Relaxed structures: amorphous In36Al26Ga24Sn14 oxide

A learned potential made each cell by melting and quenching, and DFT then relaxed it at 0 K.

A cell of the glass, with its volume free (Al10Ga10In14O61Sn5), relaxed in r2SCAN+rVV10:
100
Lattice="10.7367 0 0 0 10.7367 0 0 0 10.7367" pbc="T T T"
Ga 7.746 4.483 0.026
O 2.929 0.333 0.244
O 6.035 7.578 0.213
In 7.235 9.37 0.206
O 3.746 3.798 0.448
O 2.112 6.069 0.372
O 10.425 7.09 0.712
O 9.389 2.067 1.332
O 3.412 8.183 1.341
In 7.242 1.601 1.581
Al 5.174 8.056 1.625
O 7.952 5.425 1.7
O 5.571 9.774 1.725
O 4.939 1.679 1.844
O 0.675 4.253 1.823
Ga 8.937 7.006 1.816
O 8.203 8.634 1.89
In 2.828 4.754 2.053
In 1.204 7.854 2.078
In 3.548 10.411 2.101
Al 10.45 2.848 2.42
O 1.355 9.821 2.575
O 4.854 4.89 2.91
O 7.604 0.45 3.211
O 6.9 2.996 3.162
O 2.05 6.344 3.236
O 5.7 7.623 3.232
Ga 4.926 3.012 3.27
Ga 7.838 4.523 3.348
O 0.552 1.604 3.366
O 3.016 3.06 3.37
O 9.946 7.08 3.396
O 9.522 3.822 3.664
In 7.287 9.157 3.668
Al 0.309 10.557 3.842
In 0.174 5.324 3.948
Al 5.4 6.11 4.046
O 3.634 0.356 4.068
O 9.624 9.71 4.442
Ga 6.957 1.393 4.645
Sn 2.206 1.774 4.638
O 7.065 5.661 4.584
O 5.388 2.343 5.021
O 1.037 8.12 5.004
Al 9.966 8.022 5.14
Ga 2.388 6.794 5.169
O 1.186 0.201 5.346
O 4.205 6.344 5.278
O 6.375 10.268 5.27
O 1.499 5.082 5.466
O 8.08 8.064 5.458
Ga 4.521 10.267 5.474
O 8.427 1.479 5.808
O 9.803 6.308 5.948
O 3.573 8.823 6.048
Al 7.919 6.342 6.09
O 2.594 2.607 6.356
In 8.426 10.081 6.503
In 1.581 9.363 6.749
O 7.974 4.67 6.858
O 4.466 0.488 7.049
In 4.632 2.582 6.994
O 10.632 3.472 7.058
O 10.146 8.984 7.107
Sn 8.747 2.882 7.18
Sn 0.584 5.497 7.234
O 2.115 6.963 7.155
In 4.378 7.174 7.212
O 6.571 6.605 7.353
O 4.771 4.634 7.544
Al 6.509 4.75 7.902
O 7.277 0.073 8.048
O 6.693 2.834 7.978
In 1.433 2.272 8.129
O 1.669 0.136 8.171
Ga 5.501 10.35 8.26
O 5.404 8.587 8.517
O 10.53 6.423 8.834
O 8.958 1.894 8.872
O 3.542 2.529 8.882
O 1.487 4.459 8.877
Al 6.537 7.245 9.214
In 10.159 8.43 9.246
Al 7.189 1.544 9.29
In 3.536 4.655 9.3
O 4.099 6.622 9.274
O 8.086 8.154 9.448
O 6.792 5.438 9.521
O 5.539 0.771 9.743
O 1.7 8.77 9.783
Al 1.462 10.63 9.936
O 0.874 1.719 10.084
O 9.469 4.243 10.257
Ga 2.955 7.599 10.303
O 10.456 10.197 10.323
Ga 9.824 1.247 10.438
Sn 0.329 5.295 10.497
O 7.925 0.493 10.667
Sn 4.182 1.9 10.695
O 6.831 2.88 10.677

A cell of the glass, with its volume free (Al11Ga9In14O63Sn6), relaxed in r2SCAN+rVV10:
103
Lattice="10.7451 0 0 0 10.7451 0 0 0 10.7451" pbc="T T T"
O 2.816 4.308 0.014
Al 9.442 8.242 0.243
In 6.753 6.886 0.26
O 6.111 0.259 0.415
Al 4.627 4.4 0.387
O 9.033 0.223 0.473
O 8.857 6.563 0.703
O 0.264 9.04 0.713
Ga 2.048 5.93 0.751
Ga 10.241 4.542 0.893
Al 5.462 1.795 1.217
O 0.14 2.764 1.171
O 6.009 5.226 1.202
Ga 4.815 9.82 1.192
In 2.265 2.225 1.262
O 5.624 8.093 1.582
O 4.294 3.209 1.812
O 0.605 5.753 1.875
O 1.371 0.391 2.036
O 6.926 2.242 2.148
Sn 10.206 10.342 2.053
O 4.282 0.702 2.16
O 3.455 5.881 2.228
O 8.928 8.69 2.159
O 3.253 8.832 2.227
In 7.213 4.273 2.474
Al 4.265 7.415 2.607
O 9.246 4.404 2.669
In 9.607 6.601 2.703
Al 2.125 9.894 3.058
O 9.421 1.084 3.239
O 1.926 3.097 3.199
O 6.341 10.346 3.163
In 10.557 2.898 3.34
Ga 7.582 1.026 3.376
O 7.567 6.47 3.444
Sn 3.738 4.103 3.56
In 7.153 8.523 3.575
O 0.505 9.322 3.613
O 5.687 4.471 3.948
O 5.117 7.449 4.171
Sn 4.816 0.603 4.346
O 3.017 10.397 4.469
O 10.139 6.905 4.631
O 3.905 2.342 4.788
O 8.592 9.524 4.839
O 6.676 1.448 4.95
Al 10.162 8.683 4.874
Sn 6.496 5.896 5.095
O 0.009 3.663 5.245
O 2.828 4.847 5.175
In 1.97 2.804 5.646
O 8.027 4.618 5.6
O 5.329 10.043 5.895
O 3.056 7.786 6.031
O 6.789 7.775 6.001
O 0.996 0.928 6.135
Sn 9.975 5.438 6.054
Ga 4.892 8.164 6.07
O 0.433 8.744 6.267
In 2.16 9.8 6.266
Al 2.607 6.101 6.396
In 7.424 10.718 6.36
O 5.244 5.733 6.614
O 8.7 1.698 6.714
Al 8.131 3.36 6.922
O 0.963 5.681 6.97
O 9.214 7.036 7.2
Sn 10.371 0.798 7.594
O 9.06 9.924 7.609
O 2.618 2.864 7.67
O 9.431 4.269 7.687
O 6.637 3.531 7.938
Ga 10.387 8.505 7.912
O 3.187 10.383 7.901
O 3.121 5.742 8.049
In 7.493 8.111 7.978
O 4.855 8.181 8.099
Ga 5.842 5.217 8.243
O 6.637 9.99 8.423
O 4.986 1.144 8.516
Ga 3.135 1.391 8.612
O 0.678 9.985 8.609
Al 4.824 10 8.592
In 1.661 4.336 8.726
O 0.107 2.156 8.919
O 7.248 6.279 8.972
Al 6.219 2.225 9.077
Ga 3.753 7.072 9.137
In 9.308 5.679 9.203
O 7.728 1.406 9.362
O 10.127 7.624 9.474
O 4.938 5.729 9.823
O 0.441 5.168 10.091
Al 7.506 10.529 10.148
O 4.082 9.535 10.226
O 2.505 1.077 10.307
O 7.817 8.738 10.294
In 1.924 9.646 10.289
In 9.419 2.128 10.402
O 2.481 7.396 10.418
O 5.451 2.913 10.483
O 8.719 4.064 10.637

A cell of the glass, with its volume free (Al10Ga9In15O63Sn6), relaxed in r2SCAN+rVV10:
103
Lattice="10.852 0 0 0 10.852 0 0 0 10.852" pbc="T T T"
O 2.607 3.718 0.122
Sn 8.85 10.727 0.139
In 0.908 2.576 0.159
O 5.016 10.368 0.203
O 4.531 6.754 0.522
O 7.056 8.023 0.54
O 10.076 1.414 0.82
Sn 3.035 10.145 0.845
Al 5.655 1.222 0.894
In 9.483 4.903 0.937
O 7.282 0.476 1.243
O 1.385 6.237 1.286
In 0.017 7.86 1.267
O 9.253 9.308 1.485
O 1.121 9.595 1.466
O 0.199 3.681 1.878
O 6.068 2.796 1.973
O 4.245 1.113 2.091
Ga 7.948 8.05 2.232
O 3.844 4.918 2.316
O 3.745 9.167 2.474
Ga 10.159 2.089 2.63
In 4.427 7.002 2.597
O 9.468 6.988 2.62
O 8.397 4.837 2.709
Sn 1.818 5.076 2.876
Al 7.23 3.599 3.007
Al 0.611 10.248 3.037
Sn 4.446 3.091 3.157
O 6.329 7.542 3.237
In 7.805 0.246 3.289
O 9.994 0.289 3.343
O 8.388 2.281 3.287
O 1.991 0.419 3.376
Ga 4.143 10.741 3.639
O 2.52 3.392 3.747
O 2.74 6.777 3.857
Al 9.361 5.749 3.992
O 8.181 9.104 4.024
O 5.981 10.357 3.981
O 5.989 4.068 4.197
O 0.312 5.424 4.16
O 0.619 8.924 4.197
O 0.067 2.539 4.318
Ga 1.769 1.858 4.464
Al 6.488 8.742 4.545
O 4.174 1.609 4.647
Ga 2.339 8.386 4.747
O 3.643 9.615 5.118
O 8.646 4.557 5.292
In 9.184 2.548 5.376
O 9.344 6.897 5.415
In 9.73 8.948 5.465
O 7.179 2.111 5.685
In 0.981 6.069 6.044
Ga 6.595 3.941 6.061
O 6.145 8.271 6.159
O 1.992 1.725 6.263
O 2.093 7.697 6.438
Sn 3.989 1.823 6.666
O 4.794 3.673 6.674
Al 8.764 5.79 6.709
O 8.799 10.502 6.72
O 6.957 5.685 6.759
O 2.252 4.62 6.909
In 4.517 9.429 7.048
O 5.35 0.502 7.22
O 9.833 2.359 7.257
O 10.47 5.063 7.261
O 10.648 8.613 7.295
In 0.893 3.155 7.422
O 4.363 6.601 7.43
In 7.329 1.033 7.476
Al 3.866 4.977 7.479
Al 6.042 7.033 7.578
O 2.789 10.268 7.935
O 7.233 3.239 8.07
Ga 9.79 9.964 8.238
O 8.938 6.646 8.305
In 1.659 8.554 8.399
O 3.156 2.024 8.499
O 5.753 8.665 8.577
Al 1.887 0.603 8.98
Ga 10.521 5.937 9.046
O 0.676 1.954 9.065
In 9.097 2.91 9.163
O 4.188 4.533 9.207
O 1.396 6.608 9.196
O 8.492 0.908 9.294
O 6.531 6.422 9.323
O 0.499 10.237 9.272
O 8.702 9.224 9.583
In 6.317 4.312 9.657
Ga 8.099 7.439 9.835
Al 3.744 2.868 9.917
O 10.562 4.266 9.955
O 3.088 8.664 10.262
O 5.327 2.351 10.388
Sn 5.223 8.412 10.452
In 2.828 5.828 10.572
O 2.416 0.915 10.716
O 9.696 6.736 10.734
O 8.007 3.875 10.755

A cell of the glass, with its volume free (Al10Ga10In14O61Sn5), relaxed in r2SCAN+rVV10:
100
Lattice="10.6742 0 0 0 10.6742 0 0 0 10.6742" pbc="T T T"
Al 1.728 4.012 0.125
O 3.298 4.819 0.233
Ga 5.088 5.354 0.287
O 9.259 9.139 0.286
O 5.039 1.753 0.438
In 2.4 6.856 0.426
Ga 7.787 3.364 0.794
O 4.65 7.126 0.812
O 7.731 1.517 0.861
O 1.635 8.73 0.882
O 6.037 4.149 1.327
O 10.616 0.461 1.415
In 8.938 7.254 1.454
O 6.843 9.748 1.476
O 2.605 0.633 1.651
O 1.158 3.652 1.767
O 8.577 4.579 1.893
In 8.717 10.648 2.12
O 7.067 6.722 2.181
Al 2.424 9.611 2.186
Sn 1.065 1.764 2.41
In 5.14 2.255 2.372
In 5.711 8.254 2.405
O 10.537 6.579 2.573
O 2.61 6.268 2.699
O 3.837 8.899 2.998
In 10.26 4.576 3.082
Sn 6.962 4.965 3.185
O 9.044 8.706 3.151
O 9.964 2.392 3.252
O 3.379 2.97 3.278
O 6.738 2.978 3.535
Ga 3.373 4.788 3.474
O 1.475 9.108 3.688
O 5.028 0.831 3.907
Ga 10.565 7.952 3.884
O 5.129 5.39 3.958
O 8.23 0.167 4.126
Ga 2.654 7.564 4.074
O 1.545 1.221 4.309
O 6.486 8.688 4.362
O 8.403 5.131 4.552
Ga 3.504 1.619 4.797
Al 8.182 9.137 4.835
In 6.939 1.495 4.934
O 0.381 4.147 4.962
O 1.007 7.025 5.147
In 4.802 9.515 5.223
In 10.351 2.242 5.28
O 3.027 5.14 5.286
O 3.934 7.569 5.388
O 10.387 9.628 5.478
Al 1.431 10.322 5.538
O 9.13 7.573 5.594
Al 4.683 5.975 5.708
O 3.17 10.663 5.699
Al 8.129 6.163 5.943
O 4.368 2.653 6.083
O 6.385 6.266 6.206
O 8.607 1.748 6.339
Sn 1.302 5.246 6.268
O 5.828 0.528 6.452
O 7.794 9.582 6.608
O 0.734 1.099 6.738
Al 0.062 7.996 6.652
O 1.631 8.934 6.778
In 9.546 10.6 7.19
O 4.481 5.13 7.341
Al 3.644 3.596 7.397
O 1.93 3.725 7.45
Al 5.452 1.893 7.522
O 0.262 6.357 7.537
O 6.566 3.289 7.612
O 8.304 5.568 7.613
O 4.783 9.138 7.616
Al 6.434 9.962 7.666
Ga 6.373 5.161 7.833
O 10.168 3.543 7.92
Ga 2.863 9.089 8.099
O 10.029 8.778 8.219
Ga 0.79 2.222 8.309
In 8.355 2.463 8.362
O 4.088 2.289 8.559
O 6.67 0.859 8.717
O 9.928 0.993 8.993
Sn 9.799 5.259 8.988
O 2.018 10.482 9.089
O 3.028 7.572 9.162
O 6.963 8.988 9.155
Ga 8.658 8.334 9.364
O 5.98 5.969 9.466
In 5.08 7.946 9.512
O 8.446 3.873 9.868
O 1.636 2.453 9.979
O 8.893 6.675 10.098
In 3.309 1.048 10.174
O 0.749 5.353 10.236
O 4.613 9.939 10.281
In 0.357 10.082 10.305
Sn 6.32 0.249 10.645

A cell of the glass, with its volume free (Al10Ga10In14O61Sn5), relaxed in r2SCAN+rVV10:
100
Lattice="10.7086 0 0 0 10.7086 0 0 0 10.7086" pbc="T T T"
O 1.402 8.628 0.014
O 5.59 3.797 0.099
O 10.077 6.515 0.105
O 5.874 10.527 0.389
Sn 2.718 7.239 0.735
O 8.731 1.152 0.797
Sn 4.42 1.185 0.932
Ga 1.432 10.551 0.901
O 3.111 2.731 1.041
In 9.774 8.391 1.121
O 7.813 8.951 1.155
Ga 9.132 3.086 1.304
O 3.285 5.408 1.328
In 5.831 8.21 1.387
O 0.134 4.117 1.5
O 3.171 10.477 1.567
Al 10.511 5.821 1.693
Sn 7.299 0.107 1.89
O 0.835 1.423 1.868
Ga 6.136 3.721 1.863
O 7.853 4.31 1.986
O 6.022 1.794 2.102
Ga 1.599 3.066 2.123
O 1.125 6.95 2.134
O 0.094 9.875 2.055
O 6.139 6.247 2.159
O 3.783 7.872 2.389
O 9.226 6.693 2.46
O 5.884 9.757 2.874
Al 10.28 0.701 3.022
Al 7.7 6.023 3
O 9.397 2.306 3.077
O 4.978 3.841 3.27
In 4.427 5.876 3.312
O 8.638 10.521 3.41
In 3.832 9.711 3.476
Al 1.456 7.254 3.861
O 1.743 3.443 3.965
O 3.879 1.068 4.076
O 7.4 7.594 4.094
Al 4.981 2.463 4.394
O 2.735 6.138 4.368
Al 8.294 9.1 4.415
O 7.936 5.091 4.463
O 1.838 8.848 4.514
O 0.334 6.041 4.608
O 0.443 0.54 4.657
In 8.569 3.154 4.787
Al 1.648 4.902 4.968
O 9.849 8.485 4.959
O 6.571 2.285 5.146
O 4.567 8.736 5.134
In 2.305 1.774 5.266
Al 0.449 9.584 5.306
O 5.323 5.914 5.397
In 9.25 6.271 5.635
O 4.046 3.111 5.787
Sn 6.198 7.705 5.786
O 7.299 9.528 5.804
O 8.921 1.592 6.234
O 9.566 4.294 6.345
In 7.043 0.737 6.545
O 0.892 2.461 6.652
In 5.425 4.329 6.745
O 1.976 5.005 6.714
In 3.813 9.564 6.838
Al 10.465 1.124 6.913
O 7.769 7.002 6.928
O 2.633 0.549 7.019
O 0.139 10.095 7.017
O 5.317 0.075 7.462
O 4.871 7.7 7.463
In 3.079 6.503 7.647
O 2.288 8.423 7.722
Al 1.346 3.73 7.753
O 6.952 3.783 8.006
In 9.033 3.347 8.117
O 10.441 7.43 8.229
O 10.119 1.57 8.623
O 4.611 5.332 8.569
O 7.485 0.816 8.723
Ga 2.779 1.279 8.716
O 2.6 3.116 8.809
O 0.101 4.375 8.767
In 8.41 7.849 8.756
Sn 0.778 9.212 8.783
Ga 5.591 7.18 9.12
O 6.631 8.804 9.119
Ga 5.95 10.588 9.212
Ga 0.318 6.05 9.348
O 4.349 1.102 9.644
O 2.169 6.12 9.638
O 1.548 0.227 9.702
Ga 8.997 0.619 9.729
O 7.142 6.298 9.7
O 9.64 9.522 9.727
Ga 6.982 4.453 9.776
O 8.554 3.564 10.215
In 3.586 4.306 10.278
O 4.485 7.725 10.505

A cell of the glass, with its volume free (Al11Ga9In14O63Sn6), relaxed in r2SCAN+rVV10:
103
Lattice="10.7656 0 0 0 10.7656 0 0 0 10.7656" pbc="T T T"
In 2.213 3.526 0.154
In 9.492 8.234 0.283
O 4.199 3.191 0.433
Al 4.566 1.487 0.481
O 3.342 6.762 0.505
O 9.463 1.527 0.557
O 6.302 1.571 0.589
O 7.378 4.158 0.841
O 10.7 10.005 1.244
Al 9.069 4.212 1.335
O 5.953 6.359 1.436
O 4.719 9.133 1.433
O 1.274 4.624 1.549
Al 1.507 9.293 1.452
O 7.643 10.289 1.7
Al 10.518 0.909 1.825
Ga 2.11 6.212 1.785
O 0.949 7.646 1.862
In 6.05 3.105 2.026
O 9.241 5.791 2.087
O 4.269 1.078 2.159
Ga 4.607 7.399 2.17
O 8.731 8.148 2.214
O 1.19 1.86 2.254
O 9.371 3.193 2.715
In 7.416 6.646 2.817
O 2.199 9.998 2.915
In 5.847 10.32 2.905
O 3.419 6.195 3.119
Ga 10.309 7.109 3.07
Al 8.83 9.746 3.142
O 9.656 0.576 3.329
In 0.603 3.768 3.382
Sn 2.711 1.201 3.48
O 6.833 1.771 3.597
O 5.596 8.168 3.641
O 5.073 3.731 3.663
O 0.65 5.848 3.91
O 10.164 8.76 4.02
O 2.494 3.201 4.181
O 7.498 9.931 4.312
Sn 8.747 2.092 4.364
O 4.417 0.78 4.649
O 6.624 6.047 4.573
Sn 3.692 4.807 4.719
In 1.208 9.397 4.757
Ga 5.61 2.392 5.012
O 1.594 0.639 5.146
O 10.405 3.042 5.12
O 9.344 6.012 5.39
Al 5.739 7.519 5.374
O 7.451 3.41 5.547
O 3.129 8.93 5.567
Al 0.312 6.099 5.684
O 4.244 6.543 5.716
O 1.066 7.67 5.948
Ga 4.254 10.271 6.012
Al 7.369 10.378 6.017
O 8.647 1.008 6.074
O 4.75 3.706 6.133
O 2.017 5.279 6.092
Sn 7.681 5.374 6.149
O 5.796 9.2 6.247
Al 2.788 7.34 6.329
In 0.8 2.018 6.451
O 6.14 0.946 6.571
O 6.701 6.956 6.886
O 8.291 9.407 7.216
In 7.492 2.453 7.47
O 3.606 0.123 7.636
O 2.366 2.864 7.576
O 0.135 6.01 7.592
Ga 1.433 4.516 7.793
O 10.573 3.535 8.027
O 7.846 4.554 8.033
O 0.086 0.871 8.095
In 4.214 3.73 8.139
O 2.691 7.264 8.136
Ga 9.694 10.133 8.113
O 0.609 9.288 8.216
Ga 5.214 0.65 8.435
In 6.746 8.368 8.416
Ga 0.879 7.528 8.462
O 5.662 2.417 8.716
In 1.969 0.038 9.04
O 8.429 1.562 9.035
O 4.976 5.447 9.043
In 9.462 5.483 9.047
O 2.472 4.923 9.313
O 6.434 10.301 9.301
Al 3.674 6.589 9.502
O 4.821 8.081 9.49
Sn 10.24 2.281 9.576
O 7.941 6.983 9.773
O 9.005 9.789 9.827
O 10.727 6.989 9.986
O 4.057 0.311 10.092
O 1.358 1.788 10.196
In 6.488 5.567 10.362
O 9.913 4.08 10.55
O 2.325 9.349 10.639
Al 4.134 9.298 10.574
Sn 7.779 0.427 10.671
